Relaxed structures: P6/mmm YCu5(10-10) on Cm B4C(010)

6 cells of YCu5(10-10) on 3 of B4C(010), with [1-210] along [102]; the film is strained by +0.7% and −4.2% in the plane and +2.1% along its normal. The learned potential PET-MAD placed the film on the substrate, for up to three pairs of terminations. DFT then relaxed up to 6 Å on each side of the interface, with the rest of the substrate held and the rest of the film rigid, and the same atoms of each slab alone.

The strained slab of P6/mmm YCu5(10-10) alone (90 Cu and 18 Y atoms), relaxed in r2SCAN+rVV10:
108
Lattice="5.8719 7.6664 0 -9.252 7.6664 0 0 0 25.6" pbc="T T F"
Cu 0.378 0.531 7.079
Cu -2.706 3.086 7.079
Cu 3.313 4.364 7.079
Cu -5.79 5.642 7.079
Cu 0.229 6.919 7.08
Cu -2.854 9.475 7.079
Cu -0.449 2.745 7.756
Cu 1.056 4.706 7.756
Cu -3.533 5.3 7.756
Cu 2.487 6.578 7.755
Cu -2.027 7.261 7.756
Cu -6.617 7.856 7.756
Cu 3.992 8.539 7.755
Cu -0.597 9.133 7.755
Cu -5.111 9.817 7.755
Cu 0.909 11.095 7.755
Cu -3.681 11.689 7.755
Cu -2.176 13.65 7.755
Cu 1.846 2.448 8.214
Cu -1.238 5.003 8.214
Cu 4.782 6.281 8.215
Cu -4.322 7.559 8.215
Cu 1.698 8.836 8.215
Cu -1.386 11.392 8.213
Y 0.378 0.532 9.808
Y -2.707 3.088 9.808
Y 3.314 4.364 9.808
Y -5.791 5.643 9.808
Y 0.23 6.92 9.809
Y -2.854 9.476 9.808
Cu 0.156 10.115 9.85
Cu -2.928 12.67 9.85
Cu 0.304 3.726 9.85
Cu -2.78 6.282 9.85
Cu 3.24 7.559 9.85
Cu -5.864 8.837 9.85
Cu 1.846 2.449 11.332
Cu -1.238 5.004 11.332
Cu 4.782 6.282 11.332
Cu -4.322 7.56 11.332
Cu 1.698 8.838 11.332
Cu -1.386 11.393 11.332
Cu -0.43 2.769 12.021
Cu 1.038 4.685 12.022
Cu -3.514 5.324 12.021
Cu 2.506 6.602 12.021
Cu -2.046 7.241 12.022
Cu -6.598 7.88 12.021
Cu 3.974 8.519 12.022
Cu -0.578 9.157 12.021
Cu -5.13 9.796 12.022
Cu 0.89 11.074 12.022
Cu -3.662 11.713 12.021
Cu -2.194 13.63 12.022
Cu 0.379 0.532 12.74
Cu -2.705 3.088 12.74
Cu 3.315 4.365 12.74
Cu -5.789 5.643 12.74
Cu 0.231 6.921 12.74
Cu -2.853 9.476 12.74
Cu -1.164 1.81 14.195
Y 1.846 2.453 14.201
Cu -4.248 4.365 14.195
Y -1.238 5.009 14.201
Cu 1.772 5.643 14.195
Y 4.782 6.286 14.201
Cu -7.332 6.921 14.195
Y -4.322 7.564 14.201
Cu -1.312 8.198 14.195
Y 1.698 8.842 14.201
Cu -4.396 10.754 14.195
Y -1.386 11.397 14.201
Cu 0.378 0.532 15.68
Cu -2.706 3.088 15.68
Cu 3.314 4.365 15.68
Cu -5.79 5.643 15.68
Cu 0.23 6.921 15.68
Cu -2.854 9.476 15.68
Cu -0.436 2.761 16.388
Cu 1.038 4.688 16.379
Cu -3.52 5.316 16.388
Cu 2.5 6.594 16.388
Cu -2.046 7.243 16.379
Cu -6.604 7.872 16.388
Cu 3.974 8.521 16.379
Cu -0.584 9.149 16.388
Cu -5.13 9.799 16.379
Cu 0.89 11.077 16.379
Cu -3.668 11.705 16.388
Cu -2.194 13.632 16.379
Cu 1.847 2.452 17.086
Cu -1.237 5.008 17.086
Cu 4.782 6.286 17.086
Cu -4.321 7.563 17.086
Cu 1.699 8.841 17.086
Cu -1.386 11.397 17.086
Y 0.38 0.532 18.547
Y -2.704 3.088 18.547
Cu 0.304 3.729 18.505
Y 3.316 4.366 18.547
Y -5.788 5.644 18.547
Cu -2.78 6.284 18.505
Y 0.232 6.921 18.547
Cu 3.24 7.562 18.505
Cu -5.864 8.84 18.505
Y -2.852 9.477 18.547
Cu 0.156 10.117 18.505
Cu -2.928 12.673 18.505

The interface (216 B, 54 C, 90 Cu and 18 Y atoms), relaxed in r2SCAN+rVV10:
378
Lattice="5.8719 7.6664 0 -9.252 7.6664 0 0 0 43.2" pbc="T T F"
B -7.317 7.822 6.88
B -2.276 7.822 6.88
B 2.765 7.822 6.88
B -7.606 9.332 7.128
B -2.565 9.332 7.128
B 2.476 9.332 7.128
B -8.779 8.185 7.508
B -3.738 8.185 7.508
B 1.303 8.185 7.508
B -7.136 6.344 7.622
B -2.094 6.344 7.622
B 2.947 6.344 7.622
B -6.206 8.88 7.973
B -1.165 8.88 7.973
B 3.876 8.88 7.973
C -2.809 2.494 8.273
C -7.019 10.16 8.273
C -1.978 10.16 8.273
B -2.14 3.897 8.429
B 2.901 3.897 8.429
C -2.992 5.29 8.426
C 2.05 5.29 8.426
B -5.606 6.657 8.418
B -0.565 6.657 8.418
B 4.476 6.657 8.418
C -4.936 8.132 8.365
C 0.105 8.132 8.365
C 5.146 8.132 8.365
B -1.31 11.564 8.429
C -2.161 12.957 8.426
B -4.647 5.214 8.538
B 0.394 5.214 8.538
B -3.816 12.881 8.538
B -0.61 4.025 9.302
B -4.821 11.692 9.302
B 0.221 11.692 9.302
B -7.118 6.535 9.374
B -2.076 6.535 9.374
B 2.965 6.535 9.374
B 0.013 1.012 9.723
B -4.198 8.679 9.723
B 0.843 8.679 9.723
B -7.689 9.62 9.713
B -2.647 9.62 9.713
B 2.394 9.62 9.713
B -2.079 4.85 9.881
B 2.963 4.85 9.881
B -5.651 5.741 9.89
B -0.61 5.741 9.89
B -1.248 12.517 9.881
B -4.821 13.407 9.89
B 0.015 2.73 10.244
B -4.195 10.397 10.244
B 0.846 10.397 10.244
B -7.719 7.871 10.26
B -2.677 7.871 10.26
B 2.364 7.871 10.26
C -0.86 1.492 11.149
B -6.708 9.09 11.149
B -1.667 9.089 11.149
B 3.374 9.089 11.149
C -5.071 9.159 11.149
C -0.03 9.159 11.149
B -0.006 0.014 11.169
B -3.472 2.927 11.165
B 1.569 2.927 11.165
C -2.809 4.367 11.208
C 2.232 4.367 11.208
B -3.884 5.31 11.21
B 1.157 5.31 11.21
C -4.933 6.282 11.198
C 0.108 6.282 11.198
B -4.217 7.68 11.169
B 0.825 7.68 11.169
B -2.641 10.593 11.165
C -1.978 12.034 11.208
B -3.053 12.977 11.21
C -4.103 13.948 11.198
B 0.03 2.734 12.068
B -7.722 7.855 12.076
B -2.681 7.855 12.076
B 2.361 7.855 12.076
B -4.181 10.4 12.068
B 0.861 10.4 12.068
B -2.067 4.849 12.527
B 2.975 4.849 12.527
B -5.611 5.756 12.541
B -0.569 5.756 12.541
B -1.236 12.516 12.527
B -4.78 13.422 12.541
B 0.039 1.016 12.604
B -4.172 8.682 12.604
B 0.869 8.682 12.604
B -7.716 9.589 12.59
B -2.675 9.589 12.59
B 2.366 9.589 12.59
B -0.575 4.022 13.055
B -7.117 6.567 13.063
B -2.075 6.567 13.063
B 2.966 6.567 13.063
B -4.786 11.688 13.055
B 0.255 11.688 13.055
B -1.782 1.486 13.963
C -2.846 2.435 13.963
B -2.106 3.832 13.963
B 2.936 3.832 13.963
B -4.614 5.252 13.963
C -2.961 5.339 13.963
B 0.427 5.252 13.963
C 2.08 5.339 13.963
B -5.578 6.772 13.963
B -0.537 6.772 13.963
B 4.504 6.772 13.963
C -4.904 8.223 13.963
C 0.137 8.223 13.963
C 5.179 8.223 13.963
B -5.993 9.153 13.963
B -0.952 9.153 13.963
C -7.056 10.101 13.963
C -2.015 10.101 13.963
B -1.275 11.498 13.963
B -3.784 12.918 13.963
C -2.131 13.005 13.963
B -0.575 4.022 14.872
B -7.117 6.567 14.864
B -2.075 6.567 14.864
B 2.966 6.567 14.864
B -4.786 11.688 14.872
B 0.255 11.688 14.872
B 0.039 1.016 15.323
B -4.172 8.682 15.323
B 0.869 8.682 15.323
B -7.716 9.589 15.337
B -2.675 9.589 15.337
B 2.366 9.589 15.337
B -2.067 4.849 15.4
B 2.975 4.849 15.4
B -5.611 5.756 15.386
B -0.569 5.756 15.386
B -1.236 12.516 15.4
B -4.78 13.422 15.386
B 0.03 2.734 15.859
B -7.722 7.855 15.851
B -2.681 7.855 15.851
B 2.361 7.855 15.851
B -4.181 10.4 15.859
B 0.861 10.4 15.859
C -0.856 1.506 16.759
B -3.473 2.938 16.759
B 1.568 2.938 16.759
C -2.799 4.39 16.759
C 2.243 4.39 16.759
B -3.888 5.319 16.759
B 1.154 5.319 16.759
C -4.951 6.268 16.759
C 0.09 6.268 16.759
B -4.211 7.665 16.759
B 0.83 7.665 16.759
B 5.871 7.665 16.759
B -6.72 9.085 16.759
B -1.678 9.085 16.759
B 3.363 9.085 16.759
C -5.067 9.172 16.759
C -0.025 9.172 16.759
B -2.642 10.605 16.759
C -1.968 12.056 16.759
B -3.057 12.986 16.759
C -4.12 13.935 16.759
B 0.03 2.734 17.659
B -7.722 7.855 17.668
B -2.681 7.855 17.668
B 2.361 7.855 17.668
B -4.181 10.4 17.659
B 0.861 10.4 17.659
B -2.067 4.849 18.119
B 2.975 4.849 18.119
B -5.611 5.756 18.132
B -0.569 5.756 18.132
B -1.236 12.516 18.119
B -4.78 13.422 18.132
B 0.039 1.016 18.196
B -4.172 8.682 18.196
B 0.869 8.682 18.196
B -7.716 9.589 18.182
B -2.675 9.589 18.182
B 2.366 9.589 18.182
B -0.575 4.022 18.646
B -4.786 11.688 18.646
B 0.255 11.688 18.646
B -7.117 6.567 18.655
B -2.075 6.567 18.655
B 2.966 6.567 18.655
C -2.82 2.442 19.535
B -4.605 5.236 19.546
B -5.59 6.769 19.545
C -4.898 8.201 19.537
C 0.125 8.222 19.524
C 5.183 8.197 19.546
C -7.044 10.094 19.541
B -1.765 1.479 19.566
B -2.098 3.844 19.558
B 2.929 3.828 19.554
C -2.959 5.346 19.564
B 0.436 5.269 19.56
C 2.076 5.338 19.555
B -0.535 6.773 19.552
B 4.508 6.751 19.584
B -5.984 9.139 19.569
B -0.97 9.143 19.553
C -2.006 10.113 19.553
B -1.264 11.499 19.567
B -3.786 12.906 19.582
C -2.137 12.994 19.577
B -0.554 4.045 20.417
B -7.139 6.542 20.477
B 2.966 6.545 20.469
B -2.064 6.573 20.472
B -4.805 11.69 20.463
B 0.286 11.672 20.452
B 0.884 8.698 20.84
B 0.059 0.988 20.889
B -5.605 5.732 20.925
B -4.134 8.693 20.851
B -7.701 9.541 20.9
B -2.641 9.583 20.934
B 2.398 9.553 20.885
B 2.896 4.839 21.011
B -2.081 4.86 21.001
B -0.537 5.795 21.002
B -1.259 12.469 21.036
B -4.751 13.38 21.054
B 0.061 2.742 21.313
B -4.143 10.398 21.343
B -2.653 7.88 21.427
B 2.327 7.866 21.37
B 0.908 10.383 21.423
B -7.746 7.839 21.47
C -4.84 6.407 22.19
B 0.778 7.709 22.224
B -3.405 2.842 22.336
C 2.072 4.383 22.33
B 5.806 7.67 22.347
B -4.198 7.754 22.278
B 3.368 9.015 22.288
B -6.702 9.088 22.291
C -5.083 9.131 22.294
C -0.013 9.169 22.312
C -0.876 1.371 22.422
B 1.505 2.857 22.359
C -2.748 4.313 22.38
B -1.692 9.085 22.404
B -2.694 10.564 22.363
C -4.058 13.876 22.445
C 0.089 6.314 22.481
C -1.922 11.998 22.457
B -5.626 5.347 22.733
B -0.232 2.809 22.959
B -1.341 4.165 23.038
B 0.842 5.063 23.02
B -3.876 5.351 23.016
B -2.884 13.037 22.965
B -4.431 10.398 23.054
B 0.903 10.286 23.203
Y 2.982 6.452 23.389
B -6.336 11.233 23.351
Cu -2.6 7.173 23.516
B -5.077 4.3 23.784
B -0.745 5.725 23.779
B -0.951 12.454 23.766
B -4.947 11.656 24.07
B -4.151 13.181 24.097
B -0.216 3.952 24.206
Cu 2.505 9.246 24.232
Y -5.462 7.029 24.564
Y -0.134 8.038 24.636
Y 0.687 1.418 24.739
Y -2.62 10.742 24.869
Cu -2.322 13.676 24.889
Y -2.744 4.452 25.046
Cu -5.595 9.943 24.968
Cu 0.887 5.354 25.158
Cu 0.299 10.799 25.163
Cu 4.871 6.871 25.853
Cu 2.498 7.371 26.177
Cu 2.19 3.63 26.274
Cu -4.018 8.62 26.43
Cu -0.922 12.519 26.381
Cu -0.992 6.069 26.535
Cu 1.927 9.717 26.518
Cu -0.237 3.651 26.637
Cu -1.66 1.555 26.821
Cu -7.873 7.066 27.025
Cu -6.36 8.935 27.002
Cu -1.803 8.287 27.141
Cu -3.263 6.395 27.167
Cu -4.856 10.844 27.151
Cu -3.291 12.739 27.159
Cu -4.664 4.366 27.266
Cu -0.344 10.179 27.285
Cu 1.227 5.612 27.424
Cu 3.585 5.48 27.583
Cu 0.619 1.601 27.709
Cu -5.545 6.694 27.688
Cu 0.544 7.925 27.724
Cu -2.352 4.056 27.811
Cu -2.61 10.499 27.854
Y 5.047 7.352 29.143
Cu -0.871 2.809 29.209
Y 2.112 3.495 29.221
Cu -7.069 7.983 29.235
Y -1.149 12.492 29.247
Cu -3.98 5.419 29.31
Y -0.991 6.069 29.289
Cu 2.103 6.745 29.289
Y -4.098 8.612 29.284
Cu -1.055 9.202 29.332
Y 1.962 9.893 29.309
Cu -4.161 11.849 29.271
Cu 0.654 1.584 30.751
Cu -2.43 4.139 30.751
Cu 3.59 5.417 30.751
Cu -5.514 6.695 30.751
Cu 0.506 7.972 30.751
Cu -2.578 10.528 30.751
Cu -1.624 1.903 31.468
Cu -0.156 3.82 31.469
Cu -4.708 4.459 31.468
Cu 1.312 5.736 31.468
Cu -3.24 6.375 31.469
Cu -7.792 7.014 31.468
Cu 2.78 7.653 31.469
Cu -1.772 8.292 31.468
Cu -6.324 8.931 31.469
Cu -0.304 10.209 31.469
Cu -4.856 10.847 31.468
Cu -3.388 12.764 31.469
Cu 2.121 3.5 32.152
Cu -0.963 6.056 32.152
Cu 5.057 7.333 32.152
Cu -4.047 8.611 32.152
Cu 1.973 9.889 32.152
Cu -1.111 12.444 32.152
Cu 0.578 4.779 33.629
Cu -2.506 7.334 33.629
Cu 3.514 8.612 33.629
Cu -5.59 9.89 33.629
Cu 0.43 11.168 33.629
Cu -2.654 13.723 33.629
Y 0.65 1.588 33.683
Y -2.434 4.143 33.683
Y 3.586 5.421 33.683
Y -5.518 6.699 33.683
Y 0.502 7.977 33.683
Y -2.582 10.532 33.683
Cu 2.119 3.501 35.245
Cu -0.965 6.057 35.245
Cu 5.055 7.335 35.245
Cu -4.049 8.612 35.245
Cu 1.971 9.89 35.245
Cu -1.113 12.445 35.245
Cu -1.607 1.926 35.74
Cu -0.177 3.793 35.734
Cu -4.691 4.482 35.74
Cu 1.329 5.759 35.74
Cu -3.261 6.349 35.734
Cu -7.775 7.037 35.74
Cu 2.759 7.627 35.734
Cu -1.755 8.315 35.74
Cu -6.345 8.904 35.734
Cu -0.325 10.182 35.734
Cu -4.839 10.87 35.74
Cu -3.409 12.738 35.734
Cu 0.65 1.583 36.436
Cu -2.434 4.138 36.436
Cu 3.586 5.416 36.436
Cu -5.518 6.694 36.436
Cu 0.502 7.972 36.436
Cu -2.582 10.527 36.436
